Relaxed point defects in La2CuGa3 (P6/mmm)

Each is one defect in a periodic cell, named by the atoms that it adds and removes. Nearby atoms may have rearranged, and its site needn't be the most stable one. Unless it was free, the lattice is the bulk crystal's, which may come from another functional.

One La vacancy (Cu8Ga24La15), relaxed in r2SCAN:
47
Lattice="-8.6774 0 -4.2834 4.3387 7.5148 -4.2834 0 0 -17.1334" pbc="T T T"
Ga -2.137 6.23 -23.427
La -0.013 7.513 -21.467
La -6.461 3.716 -21.434
Ga 0.007 2.532 -19.266
Ga -4.341 4.998 -19.314
Cu -0.001 5.002 -19.269
Ga -2.138 6.247 -19.295
Ga 2.138 6.247 -19.268
Ga -6.461 1.257 -19.229
Cu -4.336 2.522 -19.169
Ga -2.196 1.276 -19.098
La -2.185 3.791 -17.112
La -4.309 7.488 -17.138
Ga -6.483 1.27 -14.97
Ga -2.201 1.26 -15.046
Cu -4.345 2.517 -14.974
Ga 0.015 2.527 -15.024
Ga -4.353 4.988 -14.959
Cu 0.006 4.998 -15.01
Ga 2.144 6.245 -15.013
Ga -2.138 6.255 -14.937
La -4.339 0 -12.85
La -2.153 3.724 -12.872
La 2.169 3.757 -12.85
La -0.03 0.026 -12.845
Ga -2.142 6.239 -10.886
Cu -0.002 4.993 -10.814
Ga 2.122 6.258 -10.755
Ga -6.477 1.267 -10.715
Ga -2.2 1.267 -10.688
Cu -4.337 2.513 -10.715
Ga 0.002 2.516 -10.67
Ga -4.346 4.983 -10.718
La -2.131 3.827 -8.59
La -4.281 7.494 -8.559
La -4.326 0.001 -8.517
La 2.122 3.799 -8.55
Ga -2.201 1.284 -6.557
Ga -6.459 1.258 -6.501
Cu -4.33 2.523 -6.546
Ga -0.003 2.522 -6.437
Ga -4.336 4.993 -6.414
Cu -0.008 4.992 -6.304
Ga 2.12 6.256 -6.349
La -0.057 0.02 -4.291
La -2.208 3.687 -4.26
La 2.169 3.757 -4.283

One Cu vacancy (Cu7Ga24La16), relaxed in r2SCAN:
47
Lattice="-8.6774 0 -4.2834 4.3387 7.5148 -4.2834 0 0 -17.1334" pbc="T T T"
La -2.176 3.751 -21.412
La -4.323 7.504 -21.411
Ga -6.476 1.258 -19.28
Ga -2.195 1.266 -19.264
Cu -4.334 2.503 -19.265
Ga 0.006 2.538 -19.25
Ga -4.332 4.968 -19.265
Cu 0 5.005 -19.268
Ga -2.134 6.249 -19.25
Ga 2.14 6.242 -19.246
La -4.336 0.004 -17.136
La -2.158 3.76 -17.126
La 2.159 3.756 -17.124
La -0.002 7.504 -17.127
Ga -6.483 1.267 -14.992
Ga -2.207 1.26 -14.981
Cu -4.344 2.502 -14.992
Ga -0.002 2.465 -14.993
Ga -4.351 4.974 -15.002
Ga -2.205 6.281 -14.99
Ga 2.196 6.278 -14.992
La -2.162 3.766 -12.858
La 2.159 3.761 -12.856
La -0.006 7.506 -12.86
La -6.503 3.757 -12.848
Ga -6.487 1.278 -10.703
Ga -2.202 1.28 -10.718
Cu -4.338 2.51 -10.719
Ga 0.006 2.543 -10.734
Ga -4.34 4.981 -10.72
Cu -0.005 5.012 -10.716
Ga 2.137 6.247 -10.738
Ga -2.137 6.251 -10.733
La -0.001 0.019 -8.572
La -6.504 3.756 -8.566
La -2.178 3.755 -8.572
La -4.338 7.496 -8.577
Ga -6.481 1.268 -6.425
Ga -2.197 1.264 -6.427
Cu -4.337 2.506 -6.425
Ga -0.01 2.537 -6.419
Ga -4.343 4.981 -6.423
Cu -0.002 5.009 -6.425
Ga -2.146 6.237 -6.431
Ga 2.147 6.249 -6.425
La -4.337 0.004 -4.284
La -0.016 0.01 -4.273

One Ga vacancy (Cu8Ga23La16), relaxed in r2SCAN:
47
Lattice="-8.6774 0 -4.2834 4.3387 7.5148 -4.2834 0 0 -17.1334" pbc="T T T"
La -6.484 3.755 -21.401
La -2.172 3.75 -21.406
La 0.002 7.468 -21.412
Ga -6.424 1.244 -19.287
Cu -4.333 2.517 -19.259
Ga -4.314 4.994 -19.277
Ga 2.152 6.244 -19.264
Ga -2.153 6.253 -19.27
Ga -2.198 1.261 -19.231
Ga -0.001 2.537 -19.243
Cu -0.008 5.005 -19.222
La -6.497 3.765 -17.166
La -0.001 0.035 -17.083
La -2.176 3.761 -17.112
La -0.025 7.504 -17.127
Ga -2.243 1.244 -14.981
Ga -6.478 1.266 -15.028
Cu -4.339 2.517 -15.007
Ga -4.364 4.983 -15.017
Cu 0.005 5.193 -15.007
Ga -2.197 6.253 -14.981
Ga 2.203 6.258 -15.002
La 0.018 0.049 -12.904
La -2.186 3.769 -12.866
Ga -2.193 1.263 -10.76
Cu -0.009 5.005 -10.758
Ga -6.478 1.267 -10.697
Cu -4.335 2.514 -10.721
Ga 0.005 2.543 -10.741
Ga -4.339 4.989 -10.712
Ga 2.146 6.246 -10.726
Ga -2.162 6.25 -10.716
La -0.001 0.028 -8.577
La -6.503 3.75 -8.563
La -2.17 3.753 -8.573
La 2.168 3.759 -8.565
La 0.026 7.488 -8.597
La -4.341 0.016 -8.548
Ga -6.497 1.264 -6.381
Ga -2.193 1.267 -6.43
Cu -4.339 2.506 -6.417
Ga -0.003 2.527 -6.418
Ga -4.339 4.982 -6.405
Cu 0.015 5.001 -6.42
Ga -2.14 6.244 -6.44
Ga 2.161 6.25 -6.412
La -0.013 0.018 -4.275
